Relaxed structures from a DFT study of NF3 adsorbed on Mo(110), with half a layer of O in threefold hollows (2×1)

They can include metastable forms and reference structures, such as a clean host or a free molecule. Learned potentials proposed many of the starting structures, and made any amorphous part.

A slab (F3Mo64NO8), relaxed in r2SCAN+rVV10 with the first 32 atoms held:
76
Lattice="10.8912 0 0 -3.6304 10.2683 0 0 0 25" pbc="T T F"
Mo 0.908 1.284 5
Mo 3.63 1.284 5
Mo 6.353 1.284 5
Mo 9.076 1.284 5
Mo 0 3.851 5
Mo 2.723 3.851 5
Mo 5.446 3.851 5
Mo 8.168 3.851 5
Mo -0.908 6.418 5
Mo 1.815 6.418 5
Mo 4.538 6.418 5
Mo 7.261 6.418 5
Mo -1.815 8.985 5
Mo 0.908 8.985 5
Mo 3.63 8.985 5
Mo 6.353 8.985 5
Mo 0 0 7.223
Mo 2.723 0 7.223
Mo 5.446 0 7.223
Mo 8.168 0 7.223
Mo -0.908 2.567 7.223
Mo 1.815 2.567 7.223
Mo 4.538 2.567 7.223
Mo 7.261 2.567 7.223
Mo -1.815 5.134 7.223
Mo 0.908 5.134 7.223
Mo 3.63 5.134 7.223
Mo 6.353 5.134 7.223
Mo -2.723 7.701 7.223
Mo 0 7.701 7.223
Mo 2.723 7.701 7.223
Mo 5.446 7.701 7.223
Mo 3.612 1.302 9.426
Mo 9.057 1.298 9.429
Mo 2.702 3.867 9.432
Mo 8.149 3.861 9.427
Mo 1.795 6.431 9.43
Mo 7.244 6.435 9.435
Mo 0.889 8.999 9.428
Mo 6.339 8.996 9.434
Mo 0.902 1.293 9.483
Mo 6.347 1.291 9.483
Mo -0.007 3.858 9.486
Mo 5.442 3.86 9.484
Mo -0.915 6.428 9.485
Mo 4.532 6.425 9.484
Mo -1.822 8.991 9.489
Mo 3.624 8.993 9.483
Mo 5.338 0.083 11.626
Mo 10.782 0.08 11.626
Mo 4.427 2.646 11.63
Mo 9.874 2.644 11.635
Mo 3.515 5.215 11.633
Mo 8.966 5.206 11.618
Mo 2.605 7.78 11.632
Mo 1.831 2.54 11.7
Mo 7.279 2.535 11.697
Mo 0.922 5.105 11.703
Mo 6.366 5.1 11.689
Mo 0.017 7.672 11.693
Mo 5.45 7.67 11.688
Mo 8.045 7.763 11.673
Mo -0.887 10.245 11.688
Mo 4.557 10.238 11.699
O 1.303 0.913 12.808
O 6.749 0.913 12.811
O 0.39 3.481 12.816
O 5.841 3.479 12.808
O -0.523 6.049 12.813
O 4.939 6.048 12.811
O -1.387 8.643 12.808
O 4.023 8.613 12.81
N 7.654 7.218 14.452
F 7.403 5.902 14.799
F 6.555 7.868 14.976
F -2.247 7.564 15.322

A slab (F3Mo64NO8), relaxed in r2SCAN+rVV10 with the first 32 atoms held:
76
Lattice="10.8912 0 0 -3.6304 10.2683 0 0 0 25" pbc="T T F"
Mo 0.908 1.284 5
Mo 3.63 1.284 5
Mo 6.353 1.284 5
Mo 9.076 1.284 5
Mo 0 3.851 5
Mo 2.723 3.851 5
Mo 5.446 3.851 5
Mo 8.168 3.851 5
Mo -0.908 6.418 5
Mo 1.815 6.418 5
Mo 4.538 6.418 5
Mo 7.261 6.418 5
Mo -1.815 8.985 5
Mo 0.908 8.985 5
Mo 3.63 8.985 5
Mo 6.353 8.985 5
Mo 0 0 7.223
Mo 2.723 0 7.223
Mo 5.446 0 7.223
Mo 8.168 0 7.223
Mo -0.908 2.567 7.223
Mo 1.815 2.567 7.223
Mo 4.538 2.567 7.223
Mo 7.261 2.567 7.223
Mo -1.815 5.134 7.223
Mo 0.908 5.134 7.223
Mo 3.63 5.134 7.223
Mo 6.353 5.134 7.223
Mo -2.723 7.701 7.223
Mo 0 7.701 7.223
Mo 2.723 7.701 7.223
Mo 5.446 7.701 7.223
Mo 3.611 1.294 9.427
Mo 9.055 1.3 9.432
Mo 2.706 3.868 9.435
Mo 8.148 3.864 9.43
Mo 1.801 6.429 9.434
Mo 7.242 6.432 9.428
Mo 0.889 8.999 9.429
Mo 6.335 9.004 9.426
Mo 0.904 1.293 9.484
Mo 6.346 1.291 9.486
Mo -0.006 3.858 9.484
Mo 5.438 3.861 9.485
Mo -0.914 6.426 9.483
Mo 4.531 6.424 9.489
Mo -1.821 8.992 9.483
Mo 3.625 8.994 9.483
Mo 5.336 0.077 11.635
Mo 10.78 0.079 11.63
Mo 4.428 2.639 11.618
Mo 9.869 2.648 11.633
Mo 8.959 5.213 11.632
Mo 2.613 7.781 11.626
Mo 8.061 7.784 11.626
Mo 1.828 2.533 11.689
Mo 7.275 2.538 11.703
Mo 0.912 5.103 11.688
Mo 6.37 5.104 11.693
Mo 3.507 5.196 11.673
Mo 0.019 7.67 11.699
Mo 5.467 7.678 11.688
Mo -0.889 10.236 11.697
Mo 4.554 10.241 11.7
O 1.303 0.912 12.808
O 6.744 0.914 12.815
O 0.401 3.481 12.811
O 5.83 3.482 12.813
O -0.515 6.046 12.81
O 4.966 6.076 12.808
O -1.42 8.615 12.811
O 4.026 8.614 12.808
N 3.115 4.655 14.455
F 2.861 3.34 14.804
F 2.017 5.307 14.977
F 4.105 5.001 15.324

A slab (F3Mo64NO8), relaxed in r2SCAN+rVV10 with the first 32 atoms held:
76
Lattice="10.8912 0 0 -3.6304 10.2683 0 0 0 25" pbc="T T F"
Mo 0.908 1.284 5
Mo 3.63 1.284 5
Mo 6.353 1.284 5
Mo 9.076 1.284 5
Mo 0 3.851 5
Mo 2.723 3.851 5
Mo 5.446 3.851 5
Mo 8.168 3.851 5
Mo -0.908 6.418 5
Mo 1.815 6.418 5
Mo 4.538 6.418 5
Mo 7.261 6.418 5
Mo -1.815 8.985 5
Mo 0.908 8.985 5
Mo 3.63 8.985 5
Mo 6.353 8.985 5
Mo 0 0 7.223
Mo 2.723 0 7.223
Mo 5.446 0 7.223
Mo 8.168 0 7.223
Mo -0.908 2.567 7.223
Mo 1.815 2.567 7.223
Mo 4.538 2.567 7.223
Mo 7.261 2.567 7.223
Mo -1.815 5.134 7.223
Mo 0.908 5.134 7.223
Mo 3.63 5.134 7.223
Mo 6.353 5.134 7.223
Mo -2.723 7.701 7.223
Mo 0 7.701 7.223
Mo 2.723 7.701 7.223
Mo 5.446 7.701 7.223
Mo 3.61 1.297 9.429
Mo 9.057 1.298 9.43
Mo 2.704 3.865 9.43
Mo 8.147 3.864 9.431
Mo 1.797 6.431 9.431
Mo 7.24 6.431 9.434
Mo 0.889 8.999 9.431
Mo 6.334 9 9.428
Mo 0.902 1.292 9.484
Mo 6.348 1.291 9.484
Mo -0.005 3.858 9.485
Mo 5.441 3.859 9.486
Mo -0.912 6.426 9.483
Mo 4.536 6.423 9.487
Mo -1.822 8.991 9.485
Mo 3.625 8.992 9.484
Mo 5.336 0.082 11.631
Mo 10.782 0.081 11.63
Mo 4.425 2.643 11.627
Mo 9.877 2.646 11.633
Mo 3.521 5.214 11.632
Mo 8.977 5.214 11.617
Mo 2.613 7.782 11.63
Mo 8.059 7.789 11.629
Mo 1.834 2.537 11.699
Mo 7.278 2.538 11.694
Mo 0.931 5.104 11.701
Mo 6.383 5.114 11.724
Mo 0.02 7.672 11.699
Mo 5.462 7.675 11.696
Mo -0.889 10.24 11.699
Mo 4.557 10.241 11.697
O 1.304 0.914 12.812
O 6.753 0.916 12.81
O 0.395 3.483 12.814
O 5.833 3.466 12.81
O -0.514 6.048 12.809
O 4.92 6.059 12.815
O -1.416 8.616 12.812
O 4.027 8.619 12.81
N 7.118 5.405 14.56
F 7.419 6.699 14.945
F 8.218 4.705 15.019
F 6.151 5.051 15.457

A slab (F3Mo64NO8), relaxed in r2SCAN+rVV10 with the first 32 atoms held:
76
Lattice="10.8912 0 0 -3.6304 10.2683 0 0 0 25" pbc="T T F"
Mo 0.908 1.284 5
Mo 3.63 1.284 5
Mo 6.353 1.284 5
Mo 9.076 1.284 5
Mo 0 3.851 5
Mo 2.723 3.851 5
Mo 5.446 3.851 5
Mo 8.168 3.851 5
Mo -0.908 6.418 5
Mo 1.815 6.418 5
Mo 4.538 6.418 5
Mo 7.261 6.418 5
Mo -1.815 8.985 5
Mo 0.908 8.985 5
Mo 3.63 8.985 5
Mo 6.353 8.985 5
Mo 0 0 7.223
Mo 2.723 0 7.223
Mo 5.446 0 7.223
Mo 8.168 0 7.223
Mo -0.908 2.567 7.223
Mo 1.815 2.567 7.223
Mo 4.538 2.567 7.223
Mo 7.261 2.567 7.223
Mo -1.815 5.134 7.223
Mo 0.908 5.134 7.223
Mo 3.63 5.134 7.223
Mo 6.353 5.134 7.223
Mo -2.723 7.701 7.223
Mo 0 7.701 7.223
Mo 2.723 7.701 7.223
Mo 5.446 7.701 7.223
Mo 3.625 1.31 9.432
Mo 9.058 1.299 9.416
Mo 2.689 3.857 9.436
Mo 8.137 3.871 9.421
Mo 7.244 6.427 9.442
Mo -1.826 9.008 9.428
Mo 0.911 9.016 9.444
Mo 6.354 9.005 9.425
Mo 0.902 1.282 9.477
Mo 6.345 1.321 9.472
Mo -0.007 3.841 9.485
Mo 5.424 3.877 9.457
Mo -0.941 6.392 9.471
Mo 1.849 6.395 9.528
Mo 4.537 6.438 9.477
Mo 3.626 9.01 9.514
Mo -0.041 7.694 11.487
Mo 10.806 0.012 11.615
Mo 9.83 2.607 11.599
Mo 4.421 2.737 11.643
Mo 5.44 7.73 11.641
Mo -0.885 10.242 11.641
Mo 5.349 0.109 11.688
Mo 8.227 0.094 11.678
Mo 1.785 2.429 11.674
Mo 7.237 2.573 11.678
Mo 3.498 5.079 11.689
Mo 6.294 5.141 11.714
Mo 9.007 5.162 11.667
N 1.591 6.607 11.669
Mo 8.078 7.723 11.655
Mo 2.825 8.074 11.829
Mo 0.745 4.858 11.911
O -1.282 8.569 12.732
O 1.318 0.796 12.801
O 6.807 1.007 12.826
O 4.881 6.12 12.791
O 7.69 6.117 12.842
O 0.357 3.174 12.895
O 5.858 3.483 12.851
O 4.293 8.781 12.921
F -0.645 5.486 13.335
F 1.752 9.044 13.336
F 2.343 4.981 13.413

A slab (F3Mo64NO8), relaxed in rev-vdW-DF2 with the first 32 atoms held:
76
Lattice="10.9054 0 0 -3.6351 10.2817 0 0 0 25.0325" pbc="T T F"
Mo 0.909 1.286 5.006
Mo 3.635 1.286 5.006
Mo 6.361 1.286 5.006
Mo 9.088 1.286 5.006
Mo 0 3.856 5.006
Mo 2.727 3.856 5.006
Mo 5.453 3.856 5.006
Mo 8.179 3.856 5.006
Mo -0.909 6.426 5.006
Mo 1.817 6.426 5.006
Mo 4.544 6.426 5.006
Mo 7.27 6.426 5.006
Mo -1.817 8.997 5.006
Mo 0.909 8.997 5.006
Mo 3.635 8.997 5.006
Mo 6.361 8.997 5.006
Mo 0 0 7.232
Mo 2.727 0 7.232
Mo 5.453 0 7.232
Mo 8.179 0 7.232
Mo -0.909 2.57 7.232
Mo 1.817 2.57 7.232
Mo 4.544 2.57 7.232
Mo 7.27 2.57 7.232
Mo -1.817 5.141 7.232
Mo 0.909 5.141 7.232
Mo 3.635 5.141 7.232
Mo 6.361 5.141 7.232
Mo -2.727 7.711 7.232
Mo 0 7.711 7.232
Mo 2.727 7.711 7.232
Mo 5.453 7.711 7.232
Mo 3.615 1.302 9.439
Mo 9.067 1.301 9.441
Mo 2.705 3.872 9.443
Mo 8.159 3.869 9.439
Mo 1.797 6.441 9.442
Mo 7.251 6.443 9.443
Mo 0.888 9.012 9.441
Mo 6.343 9.011 9.442
Mo 0.902 1.294 9.496
Mo 6.354 1.293 9.496
Mo -0.008 3.864 9.498
Mo 5.447 3.864 9.496
Mo -0.916 6.435 9.496
Mo 4.536 6.434 9.496
Mo -1.826 9.003 9.5
Mo 3.628 9.005 9.496
Mo 5.341 0.089 11.644
Mo 10.793 0.088 11.643
Mo 4.43 2.657 11.646
Mo 9.884 2.656 11.648
Mo 3.52 5.229 11.649
Mo 8.974 5.224 11.639
Mo 2.609 7.798 11.647
Mo 7.281 2.548 11.707
Mo 1.827 2.55 11.709
Mo 0.917 5.12 11.711
Mo 6.369 5.117 11.702
Mo 0.009 7.69 11.705
Mo 5.456 7.689 11.7
Mo 8.059 7.791 11.665
Mo -0.897 10.264 11.704
Mo 4.555 10.259 11.709
O 1.308 0.92 12.833
O 6.761 0.92 12.834
O 0.397 3.491 12.837
O 5.852 3.49 12.832
O -0.516 6.062 12.836
O 4.949 6.063 12.835
O -1.403 8.646 12.832
O 4.034 8.63 12.833
N 7.627 7.215 14.739
F 7.38 5.886 15.112
F 6.535 7.882 15.302
F -2.244 7.57 15.592

A slab (F3Mo64NO8), relaxed in vdW-DF2 with the first 32 atoms held:
76
Lattice="11.1831 0 0 -3.7277 10.5435 0 0 0 25.67" pbc="T T F"
Mo 0.932 1.318 5.134
Mo 3.727 1.318 5.134
Mo 6.523 1.318 5.134
Mo 9.319 1.318 5.134
Mo 0 3.954 5.134
Mo 2.796 3.954 5.134
Mo 5.592 3.954 5.134
Mo 8.387 3.954 5.134
Mo -0.932 6.59 5.134
Mo 1.864 6.59 5.134
Mo 4.66 6.59 5.134
Mo 7.456 6.59 5.134
Mo -1.864 9.226 5.134
Mo 0.932 9.226 5.134
Mo 3.727 9.226 5.134
Mo 6.523 9.226 5.134
Mo 0 0 7.417
Mo 2.796 0 7.417
Mo 5.592 0 7.417
Mo 8.387 0 7.417
Mo -0.932 2.636 7.417
Mo 1.864 2.636 7.417
Mo 4.66 2.636 7.417
Mo 7.456 2.636 7.417
Mo -1.864 5.272 7.417
Mo 0.932 5.272 7.417
Mo 3.727 5.272 7.417
Mo 6.523 5.272 7.417
Mo -2.796 7.907 7.417
Mo 0 7.907 7.417
Mo 2.796 7.907 7.417
Mo 5.592 7.907 7.417
Mo 0.929 1.327 9.74
Mo 3.707 1.335 9.681
Mo 6.52 1.325 9.74
Mo 9.298 1.334 9.683
Mo -0.003 3.962 9.741
Mo 2.774 3.971 9.685
Mo 5.589 3.962 9.74
Mo 8.366 3.968 9.68
Mo -0.935 6.598 9.739
Mo 1.843 6.605 9.683
Mo 4.656 6.597 9.74
Mo 7.435 6.607 9.682
Mo -1.868 9.232 9.741
Mo 0.911 9.242 9.683
Mo 3.724 9.234 9.739
Mo 6.503 9.242 9.682
Mo 5.461 0.087 11.944
Mo 11.053 0.086 11.944
Mo 4.528 2.72 11.945
Mo 10.12 2.722 11.946
Mo 3.596 5.36 11.948
Mo 9.188 5.353 11.938
Mo 2.663 7.992 11.946
Mo 8.252 7.992 11.948
Mo 1.895 2.599 12.014
Mo 7.488 2.597 12.012
Mo 0.963 5.235 12.016
Mo 6.555 5.232 12.008
Mo 0.031 7.87 12.013
Mo 5.62 7.87 12.008
Mo -0.899 10.508 12.011
Mo 4.692 10.505 12.014
O 1.339 0.929 13.131
O 6.932 0.929 13.131
O 0.407 3.565 13.133
O 5.999 3.564 13.129
O -0.532 6.2 13.133
O 5.075 6.202 13.132
O -1.448 8.845 13.13
O 4.135 8.836 13.131
N 7.987 7.261 15.241
F 7.723 5.88 15.564
F 6.904 7.926 15.904
F -2.099 7.556 16.092

A slab (F3Mo64NO8), relaxed in rev-vdW-DF2 with the first 32 atoms held:
76
Lattice="10.9054 0 0 -3.6351 10.2817 0 0 0 25.0325" pbc="T T F"
Mo 0.909 1.286 5.006
Mo 3.635 1.286 5.006
Mo 6.361 1.286 5.006
Mo 9.088 1.286 5.006
Mo 0 3.856 5.006
Mo 2.727 3.856 5.006
Mo 5.453 3.856 5.006
Mo 8.179 3.856 5.006
Mo -0.909 6.426 5.006
Mo 1.817 6.426 5.006
Mo 4.544 6.426 5.006
Mo 7.27 6.426 5.006
Mo -1.817 8.997 5.006
Mo 0.909 8.997 5.006
Mo 3.635 8.997 5.006
Mo 6.361 8.997 5.006
Mo 0 0 7.232
Mo 2.727 0 7.232
Mo 5.453 0 7.232
Mo 8.179 0 7.232
Mo -0.909 2.57 7.232
Mo 1.817 2.57 7.232
Mo 4.544 2.57 7.232
Mo 7.27 2.57 7.232
Mo -1.817 5.141 7.232
Mo 0.909 5.141 7.232
Mo 3.635 5.141 7.232
Mo 6.361 5.141 7.232
Mo -2.727 7.711 7.232
Mo 0 7.711 7.232
Mo 2.727 7.711 7.232
Mo 5.453 7.711 7.232
Mo 3.624 1.312 9.443
Mo 9.066 1.302 9.426
Mo 2.689 3.86 9.444
Mo 8.146 3.877 9.432
Mo -1.826 9.015 9.442
Mo 6.363 9.02 9.434
Mo 0.902 1.281 9.489
Mo 6.348 1.325 9.485
Mo -0.007 3.847 9.503
Mo 5.42 3.886 9.474
Mo -0.942 6.398 9.479
Mo 1.85 6.401 9.533
Mo 7.253 6.436 9.455
Mo 4.547 6.451 9.478
Mo 0.916 9.031 9.461
Mo 3.628 9.022 9.526
Mo -0.028 7.686 11.502
Mo 10.816 0.017 11.631
Mo 9.838 2.603 11.612
Mo 5.443 7.747 11.648
Mo -0.897 10.245 11.648
Mo 5.342 0.142 11.711
Mo 8.226 0.102 11.688
Mo 1.783 2.438 11.688
Mo 7.235 2.588 11.688
Mo 4.425 2.731 11.656
Mo 3.468 5.154 11.679
Mo 6.289 5.153 11.727
Mo 9.011 5.169 11.684
N 1.627 6.587 11.671
Mo 8.083 7.737 11.671
Mo 2.827 8.093 11.847
Mo 0.729 4.856 11.951
O 1.328 0.796 12.823
O 4.897 6.135 12.81
O -1.274 8.567 12.752
O 6.825 1.02 12.854
O 0.345 3.16 12.926
O 5.849 3.494 12.872
O 7.695 6.125 12.863
O 4.306 8.801 12.943
F -0.673 5.463 13.385
F 1.75 9.071 13.358
F 2.35 4.966 13.451

A slab (F3Mo64NO8), relaxed in vdW-DF2 with the first 32 atoms held:
76
Lattice="11.1831 0 0 -3.7277 10.5435 0 0 0 25.67" pbc="T T F"
Mo 0.932 1.318 5.134
Mo 3.727 1.318 5.134
Mo 6.523 1.318 5.134
Mo 9.319 1.318 5.134
Mo 0 3.954 5.134
Mo 2.796 3.954 5.134
Mo 5.592 3.954 5.134
Mo 8.387 3.954 5.134
Mo -0.932 6.59 5.134
Mo 1.864 6.59 5.134
Mo 4.66 6.59 5.134
Mo 7.456 6.59 5.134
Mo -1.864 9.226 5.134
Mo 0.932 9.226 5.134
Mo 3.727 9.226 5.134
Mo 6.523 9.226 5.134
Mo 0 0 7.417
Mo 2.796 0 7.417
Mo 5.592 0 7.417
Mo 8.387 0 7.417
Mo -0.932 2.636 7.417
Mo 1.864 2.636 7.417
Mo 4.66 2.636 7.417
Mo 7.456 2.636 7.417
Mo -1.864 5.272 7.417
Mo 0.932 5.272 7.417
Mo 3.727 5.272 7.417
Mo 6.523 5.272 7.417
Mo -2.796 7.907 7.417
Mo 0 7.907 7.417
Mo 2.796 7.907 7.417
Mo 5.592 7.907 7.417
Mo 0.928 1.317 9.735
Mo 3.727 1.348 9.688
Mo 9.304 1.335 9.671
Mo 6.518 1.352 9.724
Mo -0.003 3.949 9.745
Mo 2.76 3.961 9.689
Mo 5.575 3.98 9.707
Mo 8.356 3.973 9.668
Mo -0.973 6.561 9.724
Mo 4.655 6.606 9.735
Mo 7.439 6.597 9.696
Mo 6.519 9.247 9.674
Mo -1.881 9.254 9.677
Mo 0.932 9.261 9.692
Mo 1.909 6.561 9.789
Mo 3.718 9.249 9.783
Mo -0.056 7.907 11.78
Mo 11.085 0.005 11.932
Mo 10.085 2.697 11.912
Mo 5.582 7.933 11.946
Mo 5.477 0.102 11.998
Mo 8.466 0.085 11.991
Mo 1.836 2.492 11.988
Mo 7.45 2.637 11.986
Mo 4.523 2.829 11.96
Mo 3.61 5.167 12.034
Mo 6.478 5.278 12.021
Mo 9.256 5.286 11.98
N 1.598 6.812 11.984
Mo 8.254 7.94 11.963
Mo -0.899 10.52 11.952
Mo 0.781 4.999 12.243
Mo 2.874 8.293 12.176
O -1.328 8.793 13.04
O 1.349 0.811 13.126
O 6.998 1.031 13.136
O 5.021 6.276 13.112
O 0.372 3.263 13.225
O 6.038 3.569 13.17
O 7.915 6.269 13.164
O 4.407 9.001 13.256
F -0.658 5.648 13.689
F 1.79 9.306 13.723
F 2.427 5.142 13.787

A slab (Mo64O8), relaxed in r2SCAN+rVV10 with the first 32 atoms held:
72
Lattice="10.8912 0 0 -3.6304 10.2683 0 0 0 25" pbc="T T F"
Mo 0.908 1.284 5
Mo 3.63 1.284 5
Mo 6.353 1.284 5
Mo 9.076 1.284 5
Mo 0 3.851 5
Mo 2.723 3.851 5
Mo 5.446 3.851 5
Mo 8.168 3.851 5
Mo -0.908 6.418 5
Mo 1.815 6.418 5
Mo 4.538 6.418 5
Mo 7.261 6.418 5
Mo -1.815 8.985 5
Mo 0.908 8.985 5
Mo 3.63 8.985 5
Mo 6.353 8.985 5
Mo 0 0 7.223
Mo 2.723 0 7.223
Mo 5.446 0 7.223
Mo 8.168 0 7.223
Mo -0.908 2.567 7.223
Mo 1.815 2.567 7.223
Mo 4.538 2.567 7.223
Mo 7.261 2.567 7.223
Mo -1.815 5.134 7.223
Mo 0.908 5.134 7.223
Mo 3.63 5.134 7.223
Mo 6.353 5.134 7.223
Mo -2.723 7.701 7.223
Mo 0 7.701 7.223
Mo 2.723 7.701 7.223
Mo 5.446 7.701 7.223
Mo 3.599 1.303 9.433
Mo 9.06 1.294 9.434
Mo 2.699 3.873 9.436
Mo 8.149 3.854 9.443
Mo 1.804 6.434 9.409
Mo 6.344 8.992 9.443
Mo 0.901 1.293 9.489
Mo 6.34 1.289 9.486
Mo 0.009 3.848 9.457
Mo 5.427 3.858 9.471
Mo -0.925 6.431 9.479
Mo 4.532 6.422 9.483
Mo 7.249 6.428 9.453
Mo -1.841 9.01 9.467
Mo 0.885 8.998 9.453
Mo 3.623 8.998 9.485
Mo 10.786 0.035 11.637
Mo 5.34 0.122 11.64
Mo 9.882 2.649 11.636
Mo 4.423 2.665 11.619
Mo 9.034 5.128 11.568
Mo 3.523 5.251 11.622
Mo 0.019 7.678 11.589
Mo 2.604 7.777 11.646
Mo 7.264 2.534 11.694
Mo 1.83 2.56 11.707
Mo 6.37 5.122 11.732
Mo 0.897 5.155 11.661
Mo 5.403 7.721 11.663
Mo 8.084 7.737 11.711
Mo -0.899 10.266 11.69
Mo 4.546 10.252 11.7
O 1.278 0.926 12.807
O 6.751 0.921 12.831
O 5.844 3.469 12.815
O 0.348 3.594 12.809
O 4.929 6.079 12.807
O -1.298 8.603 12.806
O 4.002 8.639 12.822
O 7.826 6.057 12.85
